Relaxed surfaces of ScCu2Ni3 (P63mc)

Miller indices refer to the conventional cell with roughly a = 4.7 Å, c = 7.7 Å. A slab's termination, or an adsorbate's site, needn't be the most stable one. Unless it was free, the lattice is the bulk crystal's, which may come from another functional.

A (0001) slab (8 Cu, 12 Ni and 4 Sc atoms), relaxed in r2SCAN with the first 12 atoms held:
24
Lattice="4.7415 0 0 -2.3708 4.1063 0 0 0 28.7607" pbc="T T F"
Ni 1.2 0.693 6.247
Ni 3.542 0.693 6.247
Ni 2.371 2.721 6.247
Sc 0 2.738 7.547
Cu 0 0 8.147
Cu 2.371 1.369 8.526
Ni 0 1.399 10.039
Ni -1.16 3.407 10.039
Ni 1.16 3.407 10.039
Sc 2.371 1.369 11.414
Cu 0 0 11.981
Cu 0 2.738 12.383
Ni 1.212 0.7 13.875
Ni 3.529 0.7 13.875
Ni 2.371 2.706 13.875
Sc 0 2.738 15.282
Cu 0 0 15.803
Cu 2.371 1.369 16.243
Ni 0 1.372 17.727
Ni -1.182 3.42 17.727
Ni 1.182 3.42 17.727
Sc 2.371 1.369 19.033
Cu 0 2.738 19.75
Cu 0 0 19.763

A (0001) slab with H added as an adsorbate (24 Cu, 1 H, 36 Ni and 12 Sc atoms), relaxed in r2SCAN with the first 36 atoms held:
73
Lattice="0 8.2126 0 -7.1123 4.1063 0 0 0 28.7607" pbc="T T F"
Cu 0 0 6.498
Cu -4.742 2.738 6.507
Cu 0 2.738 6.507
Cu -2.371 4.106 6.498
Cu -2.371 6.844 6.507
Cu -4.742 8.213 6.498
Sc -2.371 1.369 7.228
Sc -4.742 5.475 7.228
Sc 0 5.475 7.228
Ni 0 1.374 8.529
Ni -5.922 3.419 8.529
Ni -3.561 3.419 8.529
Ni -1.181 3.419 8.529
Ni -2.371 5.481 8.529
Ni -5.932 7.525 8.529
Ni -3.551 7.525 8.529
Ni -1.19 7.525 8.529
Ni -4.742 9.587 8.529
Cu -2.371 1.369 10.039
Cu -4.742 5.475 10.039
Cu 0 5.475 10.039
Cu 0 0 10.441
Cu -2.371 4.106 10.441
Cu -4.742 8.213 10.441
Sc -4.742 2.738 11.008
Sc 0 2.738 11.008
Sc -2.371 6.844 11.008
Ni -1.211 0.699 12.383
Ni -2.371 2.708 12.383
Ni -5.901 4.806 12.383
Ni -3.582 4.806 12.383
Ni -1.16 4.806 12.383
Ni -4.742 6.814 12.383
Ni 0 6.814 12.383
Ni -5.953 8.912 12.383
Ni -3.53 8.912 12.383
Cu -4.742 2.738 13.879
Cu -0.002 2.738 13.879
Cu -2.372 6.845 13.879
Cu 0 0 14.281
Cu -2.372 4.108 14.281
Cu -4.743 8.213 14.281
Sc -2.372 1.37 14.839
Sc -4.743 5.476 14.843
Sc -0.001 5.476 14.843
Ni -0.003 1.401 16.218
Ni -5.901 3.407 16.215
Ni -3.584 3.406 16.218
Ni -1.161 3.406 16.219
Ni -2.372 5.507 16.214
Ni -5.956 7.513 16.214
Ni -3.53 7.514 16.219
Ni -1.215 7.515 16.218
Ni -4.742 9.613 16.218
Cu -2.373 1.37 17.696
Cu -4.745 5.476 17.714
Cu -0.003 5.477 17.714
Cu -0.007 0.004 18.109
Cu -2.373 4.103 18.109
Cu -4.74 8.216 18.109
Sc -4.737 2.735 18.71
Sc -0.011 2.735 18.708
Sc -2.374 6.854 18.708
Ni -5.906 4.79 19.994
Ni -3.569 4.815 19.993
Ni -1.179 4.815 19.994
Ni -4.76 6.826 19.994
Ni -5.955 8.896 19.993
Ni -7.101 10.932 19.994
Ni -1.183 0.683 20.05
Ni -2.375 2.747 20.051
Ni -3.566 8.896 20.051
H -2.375 1.371 21.015

A (0001) slab with N added as an adsorbate (24 Cu, 1 N, 36 Ni and 12 Sc atoms), relaxed in r2SCAN with the first 36 atoms held:
73
Lattice="0 8.2126 0 -7.1123 4.1063 0 0 0 28.7607" pbc="T T F"
Cu 0 0 6.498
Cu -4.742 2.738 6.507
Cu 0 2.738 6.507
Cu -2.371 4.106 6.498
Cu -2.371 6.844 6.507
Cu -4.742 8.213 6.498
Sc -2.371 1.369 7.228
Sc -4.742 5.475 7.228
Sc 0 5.475 7.228
Ni 0 1.374 8.529
Ni -5.922 3.419 8.529
Ni -3.561 3.419 8.529
Ni -1.181 3.419 8.529
Ni -2.371 5.481 8.529
Ni -5.932 7.525 8.529
Ni -3.551 7.525 8.529
Ni -1.19 7.525 8.529
Ni -4.742 9.587 8.529
Cu -2.371 1.369 10.039
Cu -4.742 5.475 10.039
Cu 0 5.475 10.039
Cu 0 0 10.441
Cu -2.371 4.106 10.441
Cu -4.742 8.213 10.441
Sc -4.742 2.738 11.008
Sc 0 2.738 11.008
Sc -2.371 6.844 11.008
Ni -1.211 0.699 12.383
Ni -2.371 2.708 12.383
Ni -5.901 4.806 12.383
Ni -3.582 4.806 12.383
Ni -1.16 4.806 12.383
Ni -4.742 6.814 12.383
Ni 0 6.814 12.383
Ni -5.953 8.912 12.383
Ni -3.53 8.912 12.383
Cu -4.743 2.738 13.878
Cu -7.111 6.844 13.878
Cu -2.371 6.842 13.878
Cu 0 0 14.28
Cu -2.371 4.106 14.28
Cu -4.742 8.212 14.28
Sc -2.371 1.369 14.832
Sc -4.742 5.475 14.84
Sc 0 5.475 14.84
Ni -0.002 1.401 16.22
Ni -5.905 3.409 16.221
Ni -3.583 3.404 16.22
Ni -1.158 3.404 16.22
Ni -2.371 5.501 16.221
Ni -5.949 7.515 16.221
Ni -3.527 7.513 16.22
Ni -1.214 7.513 16.22
Ni -4.74 9.614 16.22
Cu -2.371 1.369 17.65
Cu -4.742 5.475 17.705
Cu 0 5.475 17.705
Cu -0.026 0.015 18.116
Cu -2.371 4.077 18.116
Cu -4.716 8.227 18.116
Sc -4.746 2.74 18.696
Sc -7.108 6.846 18.696
Sc -2.371 6.839 18.696
Ni -5.899 4.802 19.987
Ni -3.58 4.809 19.987
Ni -1.161 4.809 19.987
Ni -4.746 6.814 19.987
Ni -5.955 8.908 19.987
Ni -7.108 10.92 19.987
Ni -1.133 0.654 20.157
Ni -2.371 2.798 20.157
Ni -3.608 8.867 20.157
N -2.371 1.369 21.128
